Relaxed structures from a DFT study of a free-standing 0.55 nm thick (100) film of IrSi (Pnma); 6 atomic layers, both faces Si-terminated and cut 1.00 Å above the next Ir layer

They can include metastable forms, forms that only their symmetry keeps from distorting, and reference structures, such as a clean host or a free molecule. Many lattices were held, and may come from another functional.

A film (4 Ir and 4 Si atoms), relaxed in PBEsol:
8
Lattice="3.2566 0 0 0 6.2777 0 0 0 19.8" pbc="T T F"
Si 2.442 0.376 7.582
Ir 0.814 1.834 8.463
Ir 2.442 4.491 8.51
Si 0.814 5.854 9.554
Si 2.442 2.715 10.246
Ir 0.814 1.352 11.29
Ir 2.442 4.973 11.337
Si 0.814 3.515 12.218

A film (4 Ir and 4 Si atoms), relaxed in r2SCAN:
8
Lattice="3.2566 0 0 0 6.2777 0 0 0 19.8" pbc="T T F"
Si 2.442 0.377 7.562
Ir 0.814 1.805 8.448
Ir 2.442 4.509 8.508
Si 0.814 5.864 9.537
Si 2.442 2.725 10.263
Ir 0.814 1.371 11.292
Ir 2.442 4.944 11.352
Si 0.814 3.516 12.238
